Relaxed structures from a DFT study of RuCp2 adsorbed on bare β-Ga2O3(010)

They can include metastable forms and reference structures, such as a clean host or a free molecule. Learned potentials proposed many of the starting structures, and made any amorphous part.

A slab (C10Ga48H10O72Ru), relaxed in r2SCAN+rVV10 with the first 40 atoms held:
141
Lattice="11.595 0 0 -2.9132 11.8541 0 0 0 29" pbc="T T F"
O 1.456 0.069 5.014
O 7.253 0.069 5.014
O 1.499 3.641 5.036
O 7.296 3.641 5.036
O 4.134 3.983 5
O 9.931 3.983 5
O -1.263 7.878 5.001
O 4.535 7.878 5.001
O 1.372 8.219 5.035
O 7.17 8.219 5.035
O 1.415 11.791 5.014
O 7.213 11.791 5.014
Ga 1.415 1.8 5.404
Ga 7.213 1.8 5.404
Ga -0.049 4.481 5.366
Ga 5.748 4.481 5.366
Ga 2.92 7.38 5.366
Ga 8.718 7.38 5.366
Ga 1.456 10.06 5.404
Ga 7.253 10.06 5.404
Ga 4.34 0.983 6.488
Ga 10.137 0.983 6.488
Ga 3.006 4.064 6.47
Ga 8.803 4.064 6.47
Ga -0.135 7.796 6.471
Ga 5.663 7.796 6.471
Ga -1.469 10.877 6.488
Ga 4.329 10.877 6.488
O 0.099 5.854 6.574
O 5.896 5.854 6.574
O 2.772 6.006 6.574
O 8.57 6.006 6.574
O 0.068 2.008 6.723
O 5.866 2.008 6.723
O 2.818 2.07 6.684
O 8.616 2.07 6.684
O 0.053 9.79 6.684
O 5.85 9.79 6.684
O 2.803 9.852 6.723
O 8.6 9.852 6.723
O 4.185 4.074 8.045
O 4.295 0.03 8.136
O 10.088 0.002 8.089
O 1.56 3.876 8.119
O 7.356 3.875 8.128
O 9.982 4.067 8.06
O -1.317 7.793 8.059
O 4.484 7.799 8.058
O 1.308 7.992 8.123
O 7.112 7.984 8.126
O -1.422 11.846 8.087
O 4.384 11.851 8.085
Ga 1.336 1.9 8.245
Ga 7.113 1.902 8.24
Ga 0.007 4.917 8.192
Ga 5.803 4.917 8.188
Ga 8.662 6.936 8.195
Ga 2.862 6.953 8.187
Ga 1.542 9.978 8.244
Ga 7.347 9.952 8.242
Ga 3.001 4.025 9.531
Ga -0.125 7.835 9.541
Ga 5.668 7.84 9.545
Ga 10.125 1.011 9.602
Ga 8.797 4.012 9.55
Ga -1.45 10.839 9.596
Ga 4.35 10.847 9.595
Ga 4.316 0.994 9.723
O 0.157 1.842 9.744
O 5.938 1.852 9.728
O 2.765 2.042 9.668
O 8.563 2.045 9.67
O 0.027 5.929 9.704
O 2.825 5.94 9.691
O 5.862 5.943 9.687
O 8.643 5.925 9.708
O 0.109 9.801 9.677
O 5.904 9.805 9.679
O 2.735 9.991 9.74
O 8.523 9.993 9.74
O 4.275 3.987 11.009
O 1.515 3.869 11.074
O 7.324 3.859 11.107
O 10.068 3.896 11.073
O -1.389 7.935 11.073
O 4.409 7.923 11.079
O 1.377 7.987 11.12
O 7.162 7.996 11.115
O 10.027 0.089 11.23
O -1.346 11.739 11.226
O 4.447 11.766 11.219
O 4.258 0.063 11.346
Ga 1.386 1.848 11.317
Ga 7.07 1.859 11.297
Ga -0.002 4.927 11.292
Ga 5.808 4.957 11.275
Ga 2.89 6.882 11.306
Ga 8.681 6.907 11.303
Ga 1.56 9.986 11.318
Ga 7.337 9.999 11.323
Ga 2.944 4.103 12.332
Ga 10.196 1.491 12.407
Ga 8.722 4.128 12.389
Ga -0.035 7.684 12.375
Ga 5.762 7.715 12.385
Ga -1.522 10.343 12.401
Ga 4.285 10.389 12.41
O 2.855 2.281 12.625
Ga 4.38 1.271 12.844
O 0.236 1.914 12.797
O 6 1.954 12.758
O 8.661 2.316 12.829
O 2.888 5.828 12.783
O 8.683 5.861 12.78
O 0.004 5.96 12.78
O 5.816 5.981 12.775
O 0.022 9.505 12.777
O 5.825 9.55 12.777
O 2.672 9.904 12.827
O 8.452 9.899 12.804
H 0.792 11.173 13.627
H 5.078 3.906 13.918
H 1.571 0.953 14.396
C 0.639 11.719 14.556
C 4.954 3.58 14.937
C 2.34 0.507 15.019
H 6.865 2.476 15.248
H 2.981 4.43 15.535
Ru 4.095 1.664 15.718
C 5.942 2.847 15.665
H 2.344 10.81 15.682
C 1.412 11.352 15.712
C 3.871 3.879 15.8
C 2.379 0.514 16.436
C 0.681 11.746 16.864
C 5.475 2.719 17.005
H 1.627 0.942 17.08
C 4.186 3.34 17.084
H 5.989 2.225 17.815
H 0.996 11.612 17.887
H 3.561 3.392 17.962

A slab (C10Ga48H10O72Ru), relaxed in r2SCAN+rVV10 with the first 40 atoms held:
141
Lattice="11.595 0 0 -2.9132 11.8541 0 0 0 29" pbc="T T F"
O 1.456 0.069 5.014
O 7.253 0.069 5.014
O 1.499 3.641 5.036
O 7.296 3.641 5.036
O 4.134 3.983 5
O 9.931 3.983 5
O -1.263 7.878 5.001
O 4.535 7.878 5.001
O 1.372 8.219 5.035
O 7.17 8.219 5.035
O 1.415 11.791 5.014
O 7.213 11.791 5.014
Ga 1.415 1.8 5.404
Ga 7.213 1.8 5.404
Ga -0.049 4.481 5.366
Ga 5.748 4.481 5.366
Ga 2.92 7.38 5.366
Ga 8.718 7.38 5.366
Ga 1.456 10.06 5.404
Ga 7.253 10.06 5.404
Ga 4.34 0.983 6.488
Ga 10.137 0.983 6.488
Ga 3.006 4.064 6.47
Ga 8.803 4.064 6.47
Ga -0.135 7.796 6.471
Ga 5.663 7.796 6.471
Ga -1.469 10.877 6.488
Ga 4.329 10.877 6.488
O 0.099 5.854 6.574
O 5.896 5.854 6.574
O 2.772 6.006 6.574
O 8.57 6.006 6.574
O 0.068 2.008 6.723
O 5.866 2.008 6.723
O 2.818 2.07 6.684
O 8.616 2.07 6.684
O 0.053 9.79 6.684
O 5.85 9.79 6.684
O 2.803 9.852 6.723
O 8.6 9.852 6.723
O -1.314 7.786 8.046
O 4.293 0.013 8.086
O 7.291 0.003 8.09
O 10.081 0.009 8.085
O 1.562 3.868 8.123
O 7.353 3.876 8.126
O 4.187 4.066 8.058
O 9.981 4.061 8.057
O 4.483 7.793 8.061
O 1.311 7.985 8.119
O 7.109 7.985 8.127
O -1.424 11.83 8.137
Ga 1.329 1.882 8.245
Ga 7.119 1.907 8.242
Ga 0.009 4.907 8.187
Ga 5.803 4.924 8.195
Ga 2.863 6.943 8.192
Ga 8.663 6.943 8.187
Ga 1.535 9.96 8.246
Ga 7.352 9.958 8.238
Ga 2.995 4.025 9.541
Ga 8.796 4.021 9.545
Ga -0.131 7.835 9.532
Ga 4.32 1.02 9.595
Ga 10.115 1.013 9.595
Ga 5.668 7.847 9.551
Ga 4.34 10.849 9.603
O 0.136 1.868 9.741
O 5.942 1.865 9.74
O 2.761 2.059 9.677
O 8.561 2.055 9.678
O 0.045 5.919 9.691
O 2.843 5.931 9.704
O 5.821 5.934 9.708
O 8.603 5.918 9.687
O 0.105 9.819 9.669
O 5.903 9.816 9.671
O 2.713 10.018 9.745
O 8.528 10.007 9.724
Ga -1.446 10.866 9.723
O -1.405 7.873 11.009
O 1.493 3.872 11.12
O 4.259 3.923 11.072
O 7.303 3.865 11.114
O 10.055 3.937 11.078
O 1.354 7.991 11.075
O 4.396 7.965 11.073
O 7.138 7.999 11.104
O 4.215 0.122 11.226
O 10.019 0.093 11.218
O 4.438 11.769 11.232
Ga 1.31 1.873 11.32
Ga 7.13 1.861 11.324
Ga -0.02 4.978 11.306
Ga 5.784 4.952 11.303
Ga 2.872 6.934 11.291
Ga 8.656 6.905 11.275
Ga 1.482 10.013 11.318
Ga 7.393 10 11.289
O -1.39 11.796 11.348
Ga -0.074 7.757 12.333
Ga 4.393 1.52 12.397
Ga 10.18 1.472 12.409
Ga 8.703 4.146 12.384
Ga 2.904 4.177 12.374
Ga 5.741 7.731 12.39
Ga 4.267 10.367 12.409
O 0.013 9.578 12.629
O 8.464 9.894 12.746
O 0.197 1.955 12.828
O 6.013 1.962 12.804
O 8.639 2.31 12.776
O 2.848 2.356 12.777
O 2.865 5.901 12.779
O 8.647 5.88 12.774
O -0.02 6.031 12.784
O 5.781 5.998 12.779
O 5.801 9.542 12.834
O 2.631 9.946 12.798
Ga -1.515 10.586 12.846
H 2.109 0.675 13.618
H 9.396 7.943 13.93
H 1.289 10.872 14.427
C 2.237 0.135 14.554
C 9.48 8.291 14.946
C 0.518 11.329 15.039
H 7.571 9.423 15.152
H 0.534 1.085 15.647
H -0.179 7.435 15.644
C 8.468 9.047 15.618
C 1.455 0.527 15.696
Ru -1.268 10.21 15.723
C -1.075 7.996 15.861
C 0.459 11.335 16.455
C 2.162 0.129 16.861
C 8.879 9.196 16.973
C -1.44 8.563 17.119
H 1.195 10.899 17.113
H 8.336 9.712 17.75
H 1.836 0.278 17.879
H -0.853 8.524 18.025

A slab (C10Ga48H10O72Ru), relaxed in r2SCAN+rVV10 with the first 40 atoms held:
141
Lattice="11.595 0 0 -2.9132 11.8541 0 0 0 29" pbc="T T F"
O 1.456 0.069 5.014
O 7.253 0.069 5.014
O 1.499 3.641 5.036
O 7.296 3.641 5.036
O 4.134 3.983 5
O 9.931 3.983 5
O -1.263 7.878 5.001
O 4.535 7.878 5.001
O 1.372 8.219 5.035
O 7.17 8.219 5.035
O 1.415 11.791 5.014
O 7.213 11.791 5.014
Ga 1.415 1.8 5.404
Ga 7.213 1.8 5.404
Ga -0.049 4.481 5.366
Ga 5.748 4.481 5.366
Ga 2.92 7.38 5.366
Ga 8.718 7.38 5.366
Ga 1.456 10.06 5.404
Ga 7.253 10.06 5.404
Ga 4.34 0.983 6.488
Ga 10.137 0.983 6.488
Ga 3.006 4.064 6.47
Ga 8.803 4.064 6.47
Ga -0.135 7.796 6.471
Ga 5.663 7.796 6.471
Ga -1.469 10.877 6.488
Ga 4.329 10.877 6.488
O 0.099 5.854 6.574
O 5.896 5.854 6.574
O 2.772 6.006 6.574
O 8.57 6.006 6.574
O 0.068 2.008 6.723
O 5.866 2.008 6.723
O 2.818 2.07 6.684
O 8.616 2.07 6.684
O 0.053 9.79 6.684
O 5.85 9.79 6.684
O 2.803 9.852 6.723
O 8.6 9.852 6.723
O 4.185 4.074 8.045
O 4.295 0.03 8.137
O 10.089 0.003 8.091
O 1.56 3.875 8.121
O 7.359 3.875 8.125
O 9.983 4.066 8.06
O -1.315 7.794 8.059
O 4.486 7.799 8.059
O 1.309 7.992 8.123
O 7.113 7.985 8.126
O -1.422 11.847 8.086
O 4.386 11.85 8.085
Ga 1.336 1.9 8.248
Ga 7.116 1.902 8.233
Ga 0.008 4.917 8.192
Ga 5.804 4.916 8.188
Ga 8.664 6.937 8.194
Ga 2.863 6.953 8.187
Ga 1.543 9.978 8.245
Ga 7.348 9.953 8.242
Ga 3.003 4.025 9.533
Ga -0.123 7.835 9.542
Ga 5.672 7.837 9.546
Ga 10.129 1.009 9.606
Ga 8.799 4.015 9.552
Ga -1.448 10.841 9.595
Ga 4.351 10.846 9.594
Ga 4.319 0.994 9.724
O 0.16 1.84 9.748
O 5.939 1.855 9.716
O 2.767 2.04 9.673
O 8.564 2.042 9.672
O 0.03 5.929 9.705
O 2.826 5.941 9.69
O 5.865 5.94 9.688
O 8.649 5.928 9.707
O 0.11 9.802 9.677
O 5.906 9.805 9.68
O 2.735 9.992 9.742
O 8.524 9.996 9.741
O 4.276 3.989 11.008
O 1.523 3.867 11.078
O 7.338 3.865 11.097
O 10.074 3.893 11.072
O -1.386 7.939 11.074
O 4.412 7.923 11.079
O 1.38 7.988 11.119
O 7.163 7.993 11.112
O 10.029 0.091 11.235
O -1.341 11.736 11.228
O 4.447 11.765 11.218
O 4.266 0.067 11.349
Ga 1.396 1.846 11.322
Ga 7.081 1.861 11.273
Ga 0.004 4.924 11.291
Ga 5.814 4.949 11.276
Ga 2.893 6.882 11.305
Ga 8.684 6.908 11.303
Ga 1.562 9.989 11.323
Ga 7.334 9.998 11.324
Ga 2.951 4.105 12.338
Ga 10.204 1.494 12.412
Ga 8.729 4.129 12.39
Ga -0.03 7.681 12.374
Ga 5.765 7.71 12.384
Ga -1.524 10.33 12.39
Ga 4.288 10.384 12.406
O 2.865 2.286 12.642
O 5.998 1.998 12.716
Ga 4.397 1.28 12.847
O 0.245 1.915 12.799
O 8.67 2.319 12.838
O 2.894 5.832 12.784
O 8.687 5.862 12.779
O 0.008 5.957 12.778
O 5.819 5.975 12.775
O 0.024 9.502 12.776
O 5.828 9.546 12.776
O 2.675 9.907 12.831
O 8.452 9.892 12.802
H 0.673 11.229 13.582
H 5.093 3.951 14.021
H 1.613 1.097 14.51
C 0.602 11.733 14.542
H 6.977 2.334 14.974
C 5.093 3.526 15.012
C 2.38 0.592 15.087
C 6.136 2.7 15.542
H 2.285 10.654 15.537
C 1.4 11.261 15.641
Ru 4.247 1.588 15.735
H 3.254 4.378 15.938
C 4.15 3.784 16.037
C 2.489 0.538 16.499
C 0.76 11.665 16.841
C 5.843 2.469 16.914
H 1.805 0.995 17.197
C 4.606 3.124 17.217
H 6.434 1.883 17.602
H 1.115 11.47 17.841
H 4.103 3.114 18.172

A slab (C10Ga48H10O72Ru), relaxed in r2SCAN+rVV10 with the first 40 atoms held:
141
Lattice="11.595 0 0 -2.9132 11.8541 0 0 0 29" pbc="T T F"
O 1.456 0.069 5.014
O 7.253 0.069 5.014
O 1.499 3.641 5.036
O 7.296 3.641 5.036
O 4.134 3.983 5
O 9.931 3.983 5
O -1.263 7.878 5.001
O 4.535 7.878 5.001
O 1.372 8.219 5.035
O 7.17 8.219 5.035
O 1.415 11.791 5.014
O 7.213 11.791 5.014
Ga 1.415 1.8 5.404
Ga 7.213 1.8 5.404
Ga -0.049 4.481 5.366
Ga 5.748 4.481 5.366
Ga 2.92 7.38 5.366
Ga 8.718 7.38 5.366
Ga 1.456 10.06 5.404
Ga 7.253 10.06 5.404
Ga 4.34 0.983 6.488
Ga 10.137 0.983 6.488
Ga 3.006 4.064 6.47
Ga 8.803 4.064 6.47
Ga -0.135 7.796 6.471
Ga 5.663 7.796 6.471
Ga -1.469 10.877 6.488
Ga 4.329 10.877 6.488
O 0.099 5.854 6.574
O 5.896 5.854 6.574
O 2.772 6.006 6.574
O 8.57 6.006 6.574
O 0.068 2.008 6.723
O 5.866 2.008 6.723
O 2.818 2.07 6.684
O 8.616 2.07 6.684
O 0.053 9.79 6.684
O 5.85 9.79 6.684
O 2.803 9.852 6.723
O 8.6 9.852 6.723
O 9.982 4.074 8.049
O 1.495 0.001 8.088
O 4.294 -0.001 8.086
O 10.091 0.023 8.118
O 1.553 3.877 8.133
O 7.356 3.876 8.122
O 4.184 4.072 8.058
O -1.314 7.797 8.056
O 4.475 7.786 8.056
O 1.314 7.984 8.132
O 7.1 7.986 8.117
O 4.377 11.847 8.093
Ga 7.128 1.901 8.248
Ga 0.003 4.923 8.195
Ga 5.804 4.917 8.192
Ga 2.86 6.928 8.198
Ga 8.658 6.953 8.185
Ga 1.551 9.952 8.245
Ga 7.338 9.97 8.237
Ga 1.32 1.906 8.254
Ga 3.001 4.003 9.55
Ga 8.795 4.03 9.534
Ga -0.134 7.845 9.547
Ga 5.664 7.827 9.535
Ga 4.322 1.011 9.594
Ga 4.349 10.848 9.611
Ga -1.451 10.858 9.601
Ga 10.11 1.01 9.673
O 5.947 1.848 9.745
O 2.775 2.053 9.652
O 8.559 2.051 9.67
O 0.053 5.946 9.699
O 2.832 5.914 9.711
O 5.817 5.92 9.71
O 8.619 5.942 9.689
O 0.102 9.81 9.679
O 5.901 9.796 9.669
O 2.728 9.998 9.745
O 8.537 9.978 9.725
O 0.143 1.847 9.751
O 10.06 3.985 11.014
O 1.49 3.846 11.127
O 4.255 3.898 11.09
O 7.303 3.871 11.097
O -1.393 7.939 11.08
O 4.398 7.925 11.06
O 1.364 8.002 11.119
O 7.16 7.977 11.099
O 4.217 0.079 11.22
O -1.377 11.773 11.236
O 4.441 11.761 11.24
O 10.03 0.032 11.261
Ga 7.152 1.873 11.329
Ga 5.783 4.931 11.307
Ga -0.009 4.962 11.296
Ga 2.875 6.9 11.303
Ga 8.685 6.891 11.3
Ga 1.554 9.997 11.33
Ga 7.345 9.963 11.286
Ga 1.222 1.865 11.375
Ga 4.361 1.485 12.392
Ga 2.893 4.126 12.392
Ga 8.749 4.117 12.351
Ga -0.039 7.721 12.389
Ga 5.748 7.694 12.359
Ga -1.516 10.369 12.401
Ga 4.291 10.382 12.44
Ga 10.11 1.203 12.718
O 8.64 2.3 12.672
O 0.111 1.931 12.827
O 5.991 1.912 12.799
O 2.809 2.293 12.79
O 8.671 5.847 12.777
O 2.872 5.859 12.783
O 0.005 5.994 12.785
O 5.787 5.976 12.789
O 5.831 9.518 12.753
O 0.032 9.554 12.786
O 2.671 9.899 12.816
O 8.462 9.876 12.793
H 7.038 11.017 13.855
H 7.388 0.416 13.994
C 9.607 0.001 14.479
C 8.208 0.382 14.705
H 3.983 8.763 15.174
H 6.63 8.146 15.251
C 10.33 0.36 15.688
H 11.384 0.197 15.848
C 8.137 1.034 15.963
C 6.058 8.625 16.032
C 4.671 8.964 15.984
Ru 5.837 10.795 16.184
H 7.248 1.486 16.375
C 9.428 1.006 16.569
C 4.34 9.615 17.212
C 6.582 9.056 17.285
H 9.675 1.412 17.538
H 3.367 9.994 17.483
H 7.603 8.944 17.614
C 5.523 9.676 18.015
H 5.597 10.106 19.002

A slab (C10Ga48H10O72Ru), relaxed in r2SCAN+rVV10 with the first 40 atoms held:
141
Lattice="11.595 0 0 -2.9132 11.8541 0 0 0 29" pbc="T T F"
O 1.456 0.069 5.014
O 7.253 0.069 5.014
O 1.499 3.641 5.036
O 7.296 3.641 5.036
O 4.134 3.983 5
O 9.931 3.983 5
O -1.263 7.878 5.001
O 4.535 7.878 5.001
O 1.372 8.219 5.035
O 7.17 8.219 5.035
O 1.415 11.791 5.014
O 7.213 11.791 5.014
Ga 1.415 1.8 5.404
Ga 7.213 1.8 5.404
Ga -0.049 4.481 5.366
Ga 5.748 4.481 5.366
Ga 2.92 7.38 5.366
Ga 8.718 7.38 5.366
Ga 1.456 10.06 5.404
Ga 7.253 10.06 5.404
Ga 4.34 0.983 6.488
Ga 10.137 0.983 6.488
Ga 3.006 4.064 6.47
Ga 8.803 4.064 6.47
Ga -0.135 7.796 6.471
Ga 5.663 7.796 6.471
Ga -1.469 10.877 6.488
Ga 4.329 10.877 6.488
O 0.099 5.854 6.574
O 5.896 5.854 6.574
O 2.772 6.006 6.574
O 8.57 6.006 6.574
O 0.068 2.008 6.723
O 5.866 2.008 6.723
O 2.818 2.07 6.684
O 8.616 2.07 6.684
O 0.053 9.79 6.684
O 5.85 9.79 6.684
O 2.803 9.852 6.723
O 8.6 9.852 6.723
O 1.493 0.004 8.088
O 4.29 0.008 8.091
O 7.288 0.003 8.087
O 10.091 0.002 8.085
O 1.556 3.881 8.132
O 7.353 3.881 8.137
O 4.183 4.076 8.061
O 9.973 4.073 8.076
O -1.313 7.79 8.056
O 4.481 7.785 8.061
O 1.31 7.979 8.127
O 7.103 7.978 8.12
Ga 1.323 1.911 8.246
Ga -0.003 4.92 8.2
Ga 5.805 4.923 8.199
Ga 2.863 6.936 8.196
Ga 8.661 6.941 8.184
Ga 7.338 9.95 8.24
Ga 1.544 9.954 8.242
Ga 7.126 1.914 8.25
Ga -0.13 7.835 9.547
Ga 4.323 1.018 9.602
Ga 10.113 1.017 9.592
Ga 3.002 4.028 9.551
Ga 8.794 4.025 9.592
Ga 5.663 7.833 9.553
Ga -1.453 10.841 9.593
Ga 4.342 10.846 9.596
O 0.137 1.868 9.738
O 5.945 1.861 9.75
O 2.766 2.06 9.675
O 8.567 2.059 9.654
O 0.03 5.927 9.718
O 2.826 5.932 9.714
O 5.827 5.927 9.719
O 8.627 5.934 9.691
O 0.106 9.807 9.667
O 5.894 9.802 9.661
O 2.724 9.992 9.735
O 8.53 9.977 9.726
O 1.488 3.86 11.133
O 4.257 3.932 11.08
O 10.04 3.937 11.129
O 4.4 7.938 11.083
O -1.391 7.952 11.059
O 1.355 7.998 11.118
O 7.141 8.005 11.098
O 4.219 0.08 11.22
O 10.031 0.052 11.192
O 7.313 3.868 11.153
O -1.36 11.778 11.209
O 4.427 11.761 11.22
Ga 1.31 1.866 11.325
Ga 7.125 1.858 11.346
Ga 5.797 4.946 11.323
Ga -0.031 4.956 11.324
Ga 2.876 6.911 11.315
Ga 8.674 6.926 11.271
Ga 1.544 9.994 11.322
Ga 7.343 9.984 11.31
Ga 10.168 1.403 12.426
Ga 4.365 1.453 12.425
Ga 2.907 4.135 12.387
Ga -0.057 7.739 12.384
Ga 5.754 7.722 12.392
Ga -1.519 10.41 12.416
Ga 4.282 10.383 12.416
Ga 8.708 4.118 12.496
O 8.598 2.202 12.644
O 8.639 5.905 12.731
O 0.192 1.883 12.807
O 5.974 1.942 12.816
O 2.821 2.297 12.772
O 2.853 5.863 12.791
O -0.018 6.013 12.802
O 5.777 5.995 12.804
O 0.026 9.572 12.77
O 5.83 9.555 12.78
O 2.663 9.91 12.8
O 8.462 9.915 12.793
H 10.301 4.95 14.428
C 9.689 4.141 14.813
H 7.592 5.003 14.775
C 8.243 4.173 15.013
H -0.41 2.541 15.271
C 10.16 2.875 15.3
C 7.863 2.929 15.604
C 9.034 2.137 15.778
H 6.853 2.632 15.84
H 9.065 1.142 16.197
Ru 9.24 3.984 16.929
H -0.669 6.253 17.644
H 8.26 6.546 17.912
C -1.345 5.534 18.08
C 8.837 5.688 18.22
H 0.009 3.84 18.634
C -0.987 4.254 18.601
C 8.321 4.504 18.829
C 9.416 3.615 19.062
H 7.287 4.313 19.069
H 9.355 2.636 19.511
